Relaxed structures from a DFT study of these cases:
- MoO2Br2 adsorbed on hydroxylated monoclinic ZrO2(-111), with 4.5 bridging OH per nm²
- the reaction MoO2Br2 → MoO2Br* + Br* on hydroxylated monoclinic ZrO2(-111), with 4.5 bridging OH per nm²
- the reaction O-H* + MoO2Br2 → O-MoO2Br* + HBr on hydroxylated monoclinic ZrO2(-111), with 4.5 bridging OH per nm²

They can include metastable forms and reference structures, such as a clean host or a free molecule. Learned potentials proposed many of the starting structures, and made any amorphous part.

A slab (Br2H12MoO80Zr36), relaxed in r2SCAN+rVV10 with the first 45 atoms held:
131
Lattice="11.9703 0 0 -4.9808 11.1149 0 0 0 30" pbc="T T F"
H 0.136 2.003 6.001
H 6.455 5.707 6.001
H 0.808 9.414 6
H 7.439 2.71 6.131
H 1.79 6.416 6.131
H -3.862 10.115 6.135
O -0.314 2.757 6.399
O 6.005 6.461 6.4
O 0.357 10.167 6.4
O 7.946 3.331 6.665
O 2.297 7.037 6.664
O -3.355 10.739 6.665
O 10.665 0.424 7.316
O 5.014 4.129 7.315
O -0.636 7.834 7.316
O 4.15 0.677 7.63
O 8.146 0.699 7.563
Zr 9.684 2.355 7.648
O -1.501 4.382 7.631
O 2.496 4.404 7.561
Zr 4.033 6.059 7.648
O -3.154 8.109 7.562
O 4.819 8.087 7.63
Zr -1.617 9.764 7.648
Zr 3.741 2.632 8.046
Zr -1.91 6.337 8.046
Zr 4.411 10.042 8.046
Zr 6.226 0.108 8.101
Zr 0.575 3.813 8.1
Zr 6.894 7.518 8.101
O 1.75 2.014 8.175
O 8.07 5.719 8.178
O 2.42 9.424 8.178
Zr 0.501 0.4 8.405
Zr 6.821 4.106 8.405
Zr 1.17 7.811 8.405
O 5.89 2.14 8.743
O 0.24 5.845 8.743
O 6.559 9.55 8.743
O -0.659 2.231 9.026
O 5.661 5.936 9.027
O 0.01 9.641 9.027
O 8.57 3.07 9.241
O 2.919 6.775 9.241
O -2.731 10.48 9.24
O 3.799 3.016 9.978
O -1.86 6.703 9.989
O 4.472 10.426 9.995
O 6.689 0.194 10.316
O 1.022 3.903 10.308
O 7.353 7.593 10.327
O 0.237 0.312 10.543
O 6.571 4.02 10.544
O 0.912 7.727 10.544
Zr 5.559 2.029 10.837
Zr -0.091 5.739 10.842
Zr 6.222 9.445 10.87
O 4.248 0.466 11.018
O 4.917 7.877 11.02
O -1.406 4.167 11.052
Zr -0.272 2.331 11.156
Zr 6.041 6.038 11.177
Zr 0.39 9.749 11.166
Zr 8.624 3.545 11.28
Zr 2.97 7.267 11.257
Zr -2.682 10.962 11.252
O 9.744 1.729 11.439
O 4.091 5.441 11.406
O -1.564 9.13 11.4
Zr 8.44 0.149 11.591
Zr 2.774 3.873 11.566
Zr -2.88 7.568 11.586
O 1.79 1.879 11.848
O 8.105 5.545 11.923
O 2.456 9.29 11.888
O 7.295 1.994 12.106
O 1.651 5.702 12.1
O -3.999 9.403 12.106
O 4.55 2.927 12.413
O -1.113 6.6 12.434
O 5.218 10.311 12.482
O -0.222 2.794 13.183
O 6.096 6.53 13.195
O 0.438 10.204 13.178
O 3.338 7.357 13.389
O -2.326 11.062 13.379
O 8.971 3.599 13.534
O 8.144 0.079 13.697
O 2.446 3.752 13.66
O -3.225 7.454 13.682
Zr 1.55 1.759 14.005
Zr 2.17 9.189 14.03
Zr 7.832 5.49 14.062
O 0.237 0.182 14.234
Zr 7.652 2.043 14.31
Zr 2.151 5.798 14.316
O 0.941 7.575 14.266
Zr -3.567 9.491 14.321
Zr 4.558 3.254 14.359
O 6.576 3.876 14.373
Zr -1.071 6.997 14.366
Zr 5.265 10.674 14.473
O 5.739 1.442 14.63
O -1.487 8.929 14.748
Zr -1.183 3.668 14.763
O 0.185 5.215 14.771
O 4.178 5.223 14.784
Zr 4.967 7.268 14.781
O 6.462 8.903 14.771
Zr -0.702 10.949 14.771
O 3.32 1.756 15.111
O -2.325 5.48 15.116
O 3.976 9.176 15.099
O 9.615 1.568 15.226
O 0.531 2.62 15.645
O 1.012 9.975 15.697
O 6.687 6.319 15.759
O 3.031 6.857 16.024
O -2.66 10.536 16.001
H 0.31 2.089 16.425
H 6.503 5.634 16.411
H 1.507 10.364 16.44
H 1.86 0.114 16.488
O 7.587 2.367 16.536
H 2.605 7.606 16.457
O 10.268 3.356 16.861
Mo 9.042 1.792 17.338
Br 11.174 0.212 17.458
H -1.656 4.029 17.548
Br 2.938 10.771 18.078
O 9.037 2.508 18.857

A slab (Br2H12MoO80Zr36), relaxed in r2SCAN+rVV10 with the first 45 atoms held:
131
Lattice="11.9703 0 0 -4.9808 11.1149 0 0 0 30" pbc="T T F"
H 0.136 2.003 6.001
H 6.455 5.707 6.001
H 0.808 9.414 6
H 7.439 2.71 6.131
H 1.79 6.416 6.131
H -3.862 10.115 6.135
O -0.314 2.757 6.399
O 6.005 6.461 6.4
O 0.357 10.167 6.4
O 7.946 3.331 6.665
O 2.297 7.037 6.664
O -3.355 10.739 6.665
O 10.665 0.424 7.316
O 5.014 4.129 7.315
O -0.636 7.834 7.316
O 4.15 0.677 7.63
O 8.146 0.699 7.563
Zr 9.684 2.355 7.648
O -1.501 4.382 7.631
O 2.496 4.404 7.561
Zr 4.033 6.059 7.648
O -3.154 8.109 7.562
O 4.819 8.087 7.63
Zr -1.617 9.764 7.648
Zr 3.741 2.632 8.046
Zr -1.91 6.337 8.046
Zr 4.411 10.042 8.046
Zr 6.226 0.108 8.101
Zr 0.575 3.813 8.1
Zr 6.894 7.518 8.101
O 1.75 2.014 8.175
O 8.07 5.719 8.178
O 2.42 9.424 8.178
Zr 0.501 0.4 8.405
Zr 6.821 4.106 8.405
Zr 1.17 7.811 8.405
O 5.89 2.14 8.743
O 0.24 5.845 8.743
O 6.559 9.55 8.743
O -0.659 2.231 9.026
O 5.661 5.936 9.027
O 0.01 9.641 9.027
O 8.57 3.07 9.241
O 2.919 6.775 9.241
O -2.731 10.48 9.24
O 3.801 3.031 9.971
O -1.854 6.711 9.989
O 4.476 10.432 9.99
O 6.69 0.194 10.315
O 1.019 3.904 10.311
O 7.356 7.596 10.321
O 0.234 0.313 10.545
O 6.571 4.02 10.549
O 0.916 7.733 10.544
Zr 5.551 2.03 10.833
Zr -0.089 5.745 10.844
Zr 6.23 9.438 10.859
O 4.244 0.461 10.992
O -1.406 4.17 11.05
O 4.914 7.875 10.997
Zr -0.278 2.335 11.173
Zr 6.044 6.038 11.181
Zr 0.389 9.754 11.167
Zr 8.625 3.561 11.281
Zr 2.973 7.272 11.258
Zr -2.682 10.964 11.25
O 4.097 5.437 11.427
O -1.557 9.134 11.411
O 9.745 1.735 11.454
Zr 8.444 0.145 11.584
Zr 2.768 3.874 11.559
Zr -2.877 7.568 11.584
O 1.781 1.88 11.85
O 8.119 5.568 11.907
O 2.454 9.299 11.894
O 7.301 1.985 12.091
O 1.651 5.71 12.098
O -3.993 9.402 12.101
O 4.485 2.858 12.399
O -1.102 6.604 12.441
O 5.21 10.283 12.465
O -0.22 2.803 13.213
O 6.116 6.596 13.18
O 0.445 10.242 13.187
O 3.34 7.367 13.384
O -2.308 11.066 13.379
O 8.993 3.64 13.532
O 8.157 0.107 13.702
O 2.453 3.767 13.661
O -3.201 7.462 13.686
Zr 1.563 1.761 13.999
O 6.519 3.903 13.976
Zr 2.178 9.211 14.035
Zr 7.838 5.498 14.056
O 0.24 0.182 14.193
Zr 7.611 2.095 14.236
Zr 4.551 3.284 14.333
Zr 2.152 5.816 14.31
O 0.945 7.61 14.268
Zr -3.553 9.498 14.317
Zr -1.062 7.012 14.375
Zr 5.291 10.643 14.442
O 5.756 1.485 14.667
Zr -1.184 3.699 14.807
O 0.203 5.246 14.804
O 4.187 5.238 14.777
Zr 4.976 7.267 14.769
O 6.477 8.912 14.763
O -1.469 8.951 14.784
Zr -0.691 10.961 14.784
O 9.618 1.654 15.138
O 3.324 1.763 15.111
O -2.306 5.495 15.132
O 3.989 9.169 15.089
O 0.53 2.581 15.639
O 6.69 6.311 15.717
O 1.065 10.036 15.735
O 3.017 6.856 16.02
O -2.705 10.556 15.999
H 1.626 10.565 16.326
H 1.782 0.136 16.448
H 6.629 5.661 16.431
H 2.576 7.6 16.446
H 0.741 2.696 16.567
O 10.808 0.09 16.805
O 10.401 3.247 16.921
Br 7.332 3.299 16.87
O 8.153 0.356 17.043
Mo 9.588 1.273 17.086
H 9.897 3.894 17.428
Br 9.761 1.731 19.486

A slab (Br2H12MoO80Zr36), relaxed in r2SCAN+rVV10 with the first 45 atoms held:
131
Lattice="11.9703 0 0 -4.9808 11.1149 0 0 0 30" pbc="T T F"
H 0.136 2.003 6.001
H 6.455 5.707 6.001
H 0.808 9.414 6
H 7.439 2.71 6.131
H 1.79 6.416 6.131
H -3.862 10.115 6.135
O -0.314 2.757 6.399
O 6.005 6.461 6.4
O 0.357 10.167 6.4
O 7.946 3.331 6.665
O 2.297 7.037 6.664
O -3.355 10.739 6.665
O 10.665 0.424 7.316
O 5.014 4.129 7.315
O -0.636 7.834 7.316
O 4.15 0.677 7.63
O 8.146 0.699 7.563
Zr 9.684 2.355 7.648
O -1.501 4.382 7.631
O 2.496 4.404 7.561
Zr 4.033 6.059 7.648
O -3.154 8.109 7.562
O 4.819 8.087 7.63
Zr -1.617 9.764 7.648
Zr 3.741 2.632 8.046
Zr -1.91 6.337 8.046
Zr 4.411 10.042 8.046
Zr 6.226 0.108 8.101
Zr 0.575 3.813 8.1
Zr 6.894 7.518 8.101
O 1.75 2.014 8.175
O 8.07 5.719 8.178
O 2.42 9.424 8.178
Zr 0.501 0.4 8.405
Zr 6.821 4.106 8.405
Zr 1.17 7.811 8.405
O 5.89 2.14 8.743
O 0.24 5.845 8.743
O 6.559 9.55 8.743
O -0.659 2.231 9.026
O 5.661 5.936 9.027
O 0.01 9.641 9.027
O 8.57 3.07 9.241
O 2.919 6.775 9.241
O -2.731 10.48 9.24
O 3.801 3.027 9.973
O -1.855 6.709 9.988
O 4.476 10.43 9.989
O 6.688 0.195 10.312
O 1.02 3.904 10.312
O 7.355 7.596 10.323
O 0.235 0.314 10.545
O 6.571 4.019 10.548
O 0.914 7.73 10.544
Zr 5.551 2.03 10.833
Zr -0.088 5.743 10.844
Zr 6.228 9.441 10.864
O 4.245 0.463 10.996
O -1.406 4.17 11.048
O 4.914 7.877 11.005
Zr -0.277 2.336 11.174
Zr 6.043 6.039 11.181
Zr 0.388 9.753 11.165
Zr 8.627 3.558 11.279
Zr 2.971 7.27 11.259
Zr -2.683 10.967 11.252
O 9.743 1.735 11.449
O 4.096 5.438 11.423
O -1.559 9.134 11.409
Zr 8.442 0.144 11.575
Zr 2.769 3.874 11.564
Zr -2.876 7.569 11.583
O 1.781 1.881 11.853
O 8.116 5.561 11.909
O 2.452 9.296 11.89
O 7.302 1.984 12.097
O 1.651 5.709 12.101
O -3.995 9.404 12.101
O 4.5 2.868 12.403
O -1.105 6.603 12.437
O 5.211 10.302 12.467
O -0.223 2.804 13.213
O 6.11 6.581 13.184
O 0.446 10.243 13.183
O 3.338 7.368 13.388
O -2.318 11.065 13.379
O 8.994 3.625 13.533
O 8.151 0.097 13.686
O 2.452 3.763 13.661
O -3.207 7.461 13.681
Zr 1.557 1.762 14.006
O 6.536 3.893 14.045
Zr 2.171 9.204 14.036
Zr 7.837 5.496 14.053
O 0.234 0.188 14.207
Zr 7.642 2.067 14.238
Zr 4.558 3.278 14.339
Zr 2.146 5.807 14.319
O 0.942 7.6 14.268
Zr -3.563 9.499 14.309
Zr -1.067 6.999 14.372
Zr 5.26 10.687 14.446
O 5.777 1.485 14.701
O 6.462 8.922 14.744
Zr -1.201 3.667 14.817
O 0.19 5.235 14.796
O 4.185 5.234 14.782
Zr 4.971 7.282 14.764
O -1.472 8.942 14.768
Zr -0.689 10.953 14.785
O 3.333 1.754 15.103
O -2.318 5.485 15.132
O 3.98 9.19 15.094
O 9.605 1.626 15.213
O 0.545 2.616 15.645
O 6.7 6.339 15.714
O 1.058 10.021 15.732
O 3.024 6.866 16.02
O -2.673 10.55 15.998
H 1.617 10.57 16.313
H 2.582 7.609 16.446
H 1.85 0.146 16.458
H 6.673 5.781 16.499
H 0.527 2.397 16.579
Br 7.325 3.344 16.936
O 10.353 3.307 16.955
O 7.973 0.428 17.099
Mo 9.242 1.551 17.358
Br 6.175 11.028 17.357
H -1.795 4.051 17.54
O 9.283 1.861 19.012

A slab (Br2H12MoO80Zr36), relaxed in r2SCAN+rVV10 with the first 45 atoms held:
131
Lattice="11.9703 0 0 -4.9808 11.1149 0 0 0 30" pbc="T T F"
H 0.136 2.003 6.001
H 6.455 5.707 6.001
H 0.808 9.414 6
H 7.439 2.71 6.131
H 1.79 6.416 6.131
H -3.862 10.115 6.135
O -0.314 2.757 6.399
O 6.005 6.461 6.4
O 0.357 10.167 6.4
O 7.946 3.331 6.665
O 2.297 7.037 6.664
O -3.355 10.739 6.665
O 10.665 0.424 7.316
O 5.014 4.129 7.315
O -0.636 7.834 7.316
O 4.15 0.677 7.63
O 8.146 0.699 7.563
Zr 9.684 2.355 7.648
O -1.501 4.382 7.631
O 2.496 4.404 7.561
Zr 4.033 6.059 7.648
O -3.154 8.109 7.562
O 4.819 8.087 7.63
Zr -1.617 9.764 7.648
Zr 3.741 2.632 8.046
Zr -1.91 6.337 8.046
Zr 4.411 10.042 8.046
Zr 6.226 0.108 8.101
Zr 0.575 3.813 8.1
Zr 6.894 7.518 8.101
O 1.75 2.014 8.175
O 8.07 5.719 8.178
O 2.42 9.424 8.178
Zr 0.501 0.4 8.405
Zr 6.821 4.106 8.405
Zr 1.17 7.811 8.405
O 5.89 2.14 8.743
O 0.24 5.845 8.743
O 6.559 9.55 8.743
O -0.659 2.231 9.026
O 5.661 5.936 9.027
O 0.01 9.641 9.027
O 8.57 3.07 9.241
O 2.919 6.775 9.241
O -2.731 10.48 9.24
O 3.802 3.022 9.976
O -1.857 6.712 9.986
O 4.472 10.428 9.996
O 6.692 0.194 10.316
O 1.021 3.902 10.309
O 7.352 7.598 10.323
O 0.235 0.314 10.544
O 6.569 4.018 10.548
O 0.914 7.732 10.545
Zr 5.56 2.027 10.835
Zr -0.091 5.741 10.842
Zr 6.222 9.446 10.867
O 4.245 0.464 10.995
O -1.406 4.168 11.044
O 4.915 7.877 11.011
Zr -0.277 2.336 11.166
Zr 6.039 6.04 11.174
Zr 0.39 9.755 11.167
Zr -2.682 10.967 11.25
Zr 8.625 3.549 11.28
Zr 2.97 7.269 11.26
O 9.745 1.728 11.442
O 4.094 5.436 11.414
O -1.558 9.136 11.411
Zr 8.442 0.147 11.595
Zr 2.772 3.872 11.56
Zr -2.878 7.572 11.58
O 1.782 1.88 11.847
O 8.108 5.559 11.904
O 2.454 9.298 11.897
O 7.295 1.986 12.11
O 1.651 5.704 12.092
O -3.997 9.405 12.1
O 4.525 2.88 12.412
O -1.116 6.603 12.429
O 5.216 10.297 12.487
O -0.224 2.81 13.207
O 6.094 6.551 13.191
O 0.454 10.265 13.18
O 3.341 7.356 13.384
O -2.312 11.067 13.376
O 8.988 3.613 13.503
O 8.165 0.101 13.714
O 2.453 3.758 13.654
O -3.22 7.462 13.68
Zr 1.562 1.757 13.999
Zr 7.839 5.483 14.036
Zr 2.175 9.194 14.036
O 0.234 0.178 14.203
O 6.547 3.893 14.193
O 0.935 7.595 14.226
Zr 7.667 2.074 14.292
Zr 4.558 3.27 14.347
Zr 2.137 5.802 14.307
Zr -3.562 9.5 14.307
Zr -1.07 6.995 14.363
Zr 5.268 10.686 14.471
O 5.782 1.49 14.77
Zr -1.197 3.655 14.799
O 0.185 5.231 14.764
O 4.179 5.229 14.783
Zr 4.968 7.257 14.778
O -1.48 8.94 14.761
O 6.484 8.912 14.83
Zr -0.687 10.948 14.782
O 3.325 1.755 15.106
O -2.334 5.479 15.092
O 3.992 9.161 15.08
O 9.698 1.644 15.206
O 0.538 2.583 15.623
O 1.01 9.954 15.721
O 6.696 6.258 15.758
O 2.995 6.859 16.01
O -2.692 10.545 15.999
O 7.916 2.925 16.346
H 1.591 10.489 16.295
H 7.204 6.792 16.377
H 2.547 7.593 16.445
H 1.814 0.139 16.45
H 0.679 2.612 16.572
O 7.95 0.254 16.835
H 7.345 3.515 16.849
Mo 9.012 1.51 17.306
Br 11.023 0.015 17.528
Br -1.334 3.76 17.618
O 8.57 1.861 18.888

A slab (Br2H12MoO80Zr36), relaxed in r2SCAN+rVV10 with the first 45 atoms held:
131
Lattice="11.9703 0 0 -4.9808 11.1149 0 0 0 30" pbc="T T F"
H 0.136 2.003 6.001
H 6.455 5.707 6.001
H 0.808 9.414 6
H 7.439 2.71 6.131
H 1.79 6.416 6.131
H -3.862 10.115 6.135
O -0.314 2.757 6.399
O 6.005 6.461 6.4
O 0.357 10.167 6.4
O 7.946 3.331 6.665
O 2.297 7.037 6.664
O -3.355 10.739 6.665
O 10.665 0.424 7.316
O 5.014 4.129 7.315
O -0.636 7.834 7.316
O 4.15 0.677 7.63
O 8.146 0.699 7.563
Zr 9.684 2.355 7.648
O -1.501 4.382 7.631
O 2.496 4.404 7.561
Zr 4.033 6.059 7.648
O -3.154 8.109 7.562
O 4.819 8.087 7.63
Zr -1.617 9.764 7.648
Zr 3.741 2.632 8.046
Zr -1.91 6.337 8.046
Zr 4.411 10.042 8.046
Zr 6.226 0.108 8.101
Zr 0.575 3.813 8.1
Zr 6.894 7.518 8.101
O 1.75 2.014 8.175
O 8.07 5.719 8.178
O 2.42 9.424 8.178
Zr 0.501 0.4 8.405
Zr 6.821 4.106 8.405
Zr 1.17 7.811 8.405
O 5.89 2.14 8.743
O 0.24 5.845 8.743
O 6.559 9.55 8.743
O -0.659 2.231 9.026
O 5.661 5.936 9.027
O 0.01 9.641 9.027
O 8.57 3.07 9.241
O 2.919 6.775 9.241
O -2.731 10.48 9.24
O 3.796 3.005 9.983
O -1.861 6.703 9.991
O 4.47 10.427 9.989
O 6.69 0.193 10.318
O 1.022 3.901 10.312
O 7.354 7.593 10.328
O 0.238 0.315 10.544
O 6.572 4.019 10.545
O 0.911 7.727 10.544
Zr 5.557 2.026 10.835
Zr -0.092 5.741 10.844
Zr 6.223 9.444 10.868
O 4.248 0.469 11.028
O 4.918 7.872 11.025
O -1.407 4.169 11.055
Zr -0.272 2.333 11.167
Zr 6.04 6.038 11.172
Zr 0.389 9.75 11.167
Zr 8.625 3.552 11.278
Zr 2.969 7.26 11.256
Zr -2.685 10.962 11.255
O 9.741 1.733 11.447
O 4.086 5.437 11.394
O -1.565 9.133 11.401
Zr 8.451 0.139 11.59
Zr 2.774 3.872 11.572
Zr -2.88 7.568 11.59
O 1.788 1.875 11.862
O 8.1 5.555 11.92
O 2.454 9.287 11.889
O 7.29 1.988 12.115
O 1.646 5.7 12.101
O -3.997 9.405 12.107
O 4.576 2.949 12.42
O -1.106 6.611 12.439
O 5.212 10.297 12.457
O -0.217 2.801 13.195
O 6.084 6.483 13.203
O 0.431 10.198 13.184
O 3.326 7.336 13.385
O -2.327 11.063 13.389
O 8.932 3.628 13.51
O 8.15 0.061 13.709
O 2.453 3.75 13.659
O -3.222 7.459 13.687
Zr 1.535 1.758 14.02
Zr 2.168 9.179 14.021
Zr 7.824 5.486 14.07
O 0.232 0.171 14.253
Zr 7.654 2.034 14.275
Zr 2.144 5.792 14.32
O 0.939 7.594 14.302
Zr -3.572 9.491 14.332
Zr 4.557 3.249 14.369
Zr -1.073 7.003 14.375
O 6.603 3.847 14.546
Zr 5.261 10.631 14.479
O 5.725 1.439 14.625
O 6.457 8.879 14.744
Zr -1.198 3.695 14.777
O 0.185 5.242 14.772
O 4.18 5.212 14.793
Zr 4.955 7.245 14.788
O -1.478 8.94 14.776
Zr -0.709 10.947 14.773
O 9.729 1.653 15.036
O 3.311 1.763 15.127
O -2.332 5.487 15.105
O 3.959 9.129 15.085
O 0.523 2.647 15.643
O 1.066 10.029 15.744
O 6.695 6.344 15.766
O 3.024 6.828 16.033
O -2.69 10.541 16.013
H 1.623 10.637 16.246
H 6.55 5.681 16.447
H 2.583 7.577 16.449
H 1.819 0.105 16.51
O 7.785 1.606 16.451
H 0.622 2.511 16.597
O 5.309 11.078 16.69
O 10.145 3.28 16.802
Mo 9.729 1.572 17.108
H 7.124 1.694 17.148
Br -0.201 1.613 18.666
Br 8.422 1.383 19.217

A slab (Br2H12MoO80Zr36), relaxed in r2SCAN+rVV10 with the first 45 atoms held:
131
Lattice="11.9703 0 0 -4.9808 11.1149 0 0 0 30" pbc="T T F"
H 0.136 2.003 6.001
H 6.455 5.707 6.001
H 0.808 9.414 6
H 7.439 2.71 6.131
H 1.79 6.416 6.131
H -3.862 10.115 6.135
O -0.314 2.757 6.399
O 6.005 6.461 6.4
O 0.357 10.167 6.4
O 7.946 3.331 6.665
O 2.297 7.037 6.664
O -3.355 10.739 6.665
O 10.665 0.424 7.316
O 5.014 4.129 7.315
O -0.636 7.834 7.316
O 4.15 0.677 7.63
O 8.146 0.699 7.563
Zr 9.684 2.355 7.648
O -1.501 4.382 7.631
O 2.496 4.404 7.561
Zr 4.033 6.059 7.648
O -3.154 8.109 7.562
O 4.819 8.087 7.63
Zr -1.617 9.764 7.648
Zr 3.741 2.632 8.046
Zr -1.91 6.337 8.046
Zr 4.411 10.042 8.046
Zr 6.226 0.108 8.101
Zr 0.575 3.813 8.1
Zr 6.894 7.518 8.101
O 1.75 2.014 8.175
O 8.07 5.719 8.178
O 2.42 9.424 8.178
Zr 0.501 0.4 8.405
Zr 6.821 4.106 8.405
Zr 1.17 7.811 8.405
O 5.89 2.14 8.743
O 0.24 5.845 8.743
O 6.559 9.55 8.743
O -0.659 2.231 9.026
O 5.661 5.936 9.027
O 0.01 9.641 9.027
O 8.57 3.07 9.241
O 2.919 6.775 9.241
O -2.731 10.48 9.24
O 3.789 2.998 9.991
O -1.85 6.723 9.988
O 4.466 10.415 9.984
O 6.672 0.196 10.313
O 1.034 3.887 10.327
O 7.359 7.604 10.318
O 0.253 0.314 10.545
O 6.562 4.022 10.544
O 0.907 7.726 10.545
Zr 5.558 2.036 10.844
Zr 6.226 9.436 10.836
Zr -0.096 5.739 10.868
O -1.402 4.167 11.024
O 4.917 7.878 11.028
O 4.243 0.464 11.055
Zr -0.279 2.333 11.172
Zr 6.039 6.045 11.167
Zr 0.397 9.743 11.168
Zr 8.62 3.556 11.256
Zr 2.965 7.257 11.255
Zr -2.676 10.962 11.279
O 9.736 1.732 11.394
O 4.086 5.428 11.402
O -1.56 9.144 11.447
Zr 8.424 0.167 11.572
Zr 2.77 3.863 11.59
Zr -2.85 7.549 11.59
O 1.781 1.85 11.92
O 8.104 5.582 11.889
O 2.459 9.285 11.863
O 7.297 1.995 12.101
O 1.653 5.7 12.106
O -4.011 9.398 12.115
O 4.544 2.905 12.439
O 5.246 10.359 12.421
O -1.11 6.591 12.456
O -0.235 2.779 13.202
O 6.081 6.495 13.184
O 0.454 10.212 13.196
O 8.977 3.631 13.385
O 3.325 7.358 13.39
O -2.369 11.038 13.511
O 8.104 0.046 13.66
O 2.428 3.755 13.688
O -3.15 7.472 13.709
Zr 7.819 5.475 14.021
Zr 2.205 9.168 14.021
Zr 1.505 1.781 14.07
O 0.901 7.58 14.249
Zr 7.795 2.088 14.321
O 6.589 3.89 14.299
Zr 2.078 5.787 14.334
Zr -3.647 9.445 14.277
Zr 4.578 3.3 14.376
Zr 5.226 10.659 14.37
O 0.283 0.143 14.549
Zr -1.059 6.928 14.478
O 6.396 8.85 14.627
O 0.137 5.173 14.745
O 5.836 1.539 14.774
O 9.831 1.507 14.795
Zr -1.364 3.541 14.787
O 4.173 5.236 14.779
Zr 4.942 7.242 14.773
Zr -0.527 11.105 14.777
O -1.57 9.062 15.035
O 3.318 1.782 15.104
O -2.361 5.426 15.085
O 3.98 9.173 15.129
O 1.194 10.057 15.642
O 6.717 6.324 15.744
O 0.372 2.637 15.767
O 8.673 3.125 16.032
O 2.952 6.835 16.014
H 7.275 6.931 16.246
H 0.21 1.957 16.429
H 8.231 3.874 16.448
H 2.477 7.512 16.511
O -3.513 9.014 16.453
H 1.296 9.923 16.596
O -1.004 7.373 16.688
O -1.153 10.69 16.801
Mo -1.567 8.981 17.107
H 7.797 9.102 17.15
Br 0.479 9.024 18.661
Br -2.868 8.789 19.219

A slab (H12O78Zr36), relaxed in r2SCAN+rVV10 with the first 45 atoms held:
126
Lattice="11.9703 0 0 -4.9808 11.1149 0 0 0 30" pbc="T T F"
H 0.136 2.003 6.001
H 6.455 5.707 6.001
H 0.808 9.414 6
H 7.439 2.711 6.131
H 1.79 6.416 6.131
H -3.862 10.115 6.135
O -0.314 2.757 6.399
O 6.005 6.461 6.4
O 0.357 10.167 6.4
O 7.946 3.331 6.665
O 2.297 7.037 6.664
O -3.355 10.739 6.665
O 10.665 0.424 7.316
O 5.014 4.129 7.315
O -0.636 7.834 7.316
O 4.149 0.677 7.63
O 8.146 0.699 7.563
Zr 9.684 2.355 7.648
O -1.501 4.382 7.631
O 2.496 4.404 7.561
Zr 4.033 6.059 7.648
O -3.155 8.109 7.562
O 4.819 8.087 7.63
Zr -1.617 9.764 7.648
Zr 3.741 2.632 8.046
Zr -1.91 6.337 8.046
Zr 4.411 10.042 8.046
Zr 6.226 0.108 8.101
Zr 0.575 3.813 8.1
Zr 6.894 7.518 8.101
O 1.751 2.014 8.175
O 8.07 5.719 8.178
O 2.42 9.424 8.178
Zr 0.501 0.4 8.405
Zr 6.821 4.106 8.405
Zr 1.17 7.811 8.405
O 5.89 2.14 8.743
O 0.24 5.845 8.743
O 6.559 9.55 8.743
O -0.659 2.231 9.026
O 5.661 5.936 9.027
O 0.01 9.641 9.027
O 8.57 3.07 9.241
O 2.919 6.775 9.241
O -2.731 10.48 9.241
O 3.8 3.009 9.99
O -1.863 6.699 9.99
O 4.477 10.415 9.983
O 6.681 0.199 10.31
O 1.029 3.904 10.326
O 7.353 7.598 10.322
O 0.238 0.314 10.55
O 6.571 4.022 10.544
O 0.902 7.718 10.54
Zr 5.543 2.035 10.834
Zr -0.088 5.741 10.846
Zr 6.236 9.438 10.855
O 4.247 0.466 11.021
O 4.919 7.874 11.025
O -1.4 4.167 11.052
Zr -0.27 2.336 11.201
Zr 6.037 6.04 11.177
Zr 0.379 9.744 11.165
Zr 8.637 3.569 11.271
Zr 2.968 7.257 11.257
Zr -2.687 10.967 11.261
O 9.731 1.73 11.442
O 4.09 5.432 11.405
O -1.567 9.133 11.408
Zr 8.432 0.137 11.543
Zr 2.776 3.866 11.593
Zr -2.881 7.566 11.591
O 1.808 1.873 11.86
O 8.092 5.566 11.913
O 2.438 9.274 11.859
O 7.298 1.999 12.097
O 1.654 5.703 12.111
O -4.006 9.405 12.11
O -1.12 6.604 12.433
O 5.209 10.303 12.448
O 4.589 2.922 12.454
O -0.208 2.748 13.215
O 6.073 6.501 13.212
O 0.43 10.222 13.187
O 3.335 7.367 13.392
O -2.331 11.062 13.396
O 8.954 3.658 13.496
O 8.079 0.02 13.618
O 2.454 3.748 13.674
O -3.23 7.471 13.685
Zr 1.535 1.766 14.026
Zr 2.177 9.175 14.011
Zr 7.823 5.484 14.069
Zr 7.712 2.021 14.178
O 0.221 0.169 14.255
Zr 2.117 5.789 14.323
O 0.927 7.589 14.258
Zr -3.578 9.5 14.329
Zr 4.6 3.259 14.407
Zr -1.077 6.983 14.373
Zr 5.219 10.723 14.396
O 6.624 3.844 14.482
O 5.835 1.441 14.817
O 0.169 5.227 14.781
O 4.176 5.222 14.795
Zr 4.956 7.269 14.796
O -1.485 8.933 14.802
Zr -0.691 10.938 14.782
Zr -1.263 3.627 14.895
O 6.461 8.922 14.856
O 9.582 1.553 14.984
O 3.352 1.751 15.108
O -2.369 5.515 15.138
O 3.969 9.206 15.108
O 0.509 2.56 15.677
O 6.679 6.324 15.775
O 1.054 9.962 15.756
O 3.005 6.868 16.018
O -2.686 10.56 16.023
H 7.187 6.909 16.345
H 1.571 10.584 16.279
H 1.851 0.195 16.433
H 2.551 7.616 16.424
H 0.516 2.62 16.634
O 10.36 3.528 16.873
H 9.934 4.308 17.237
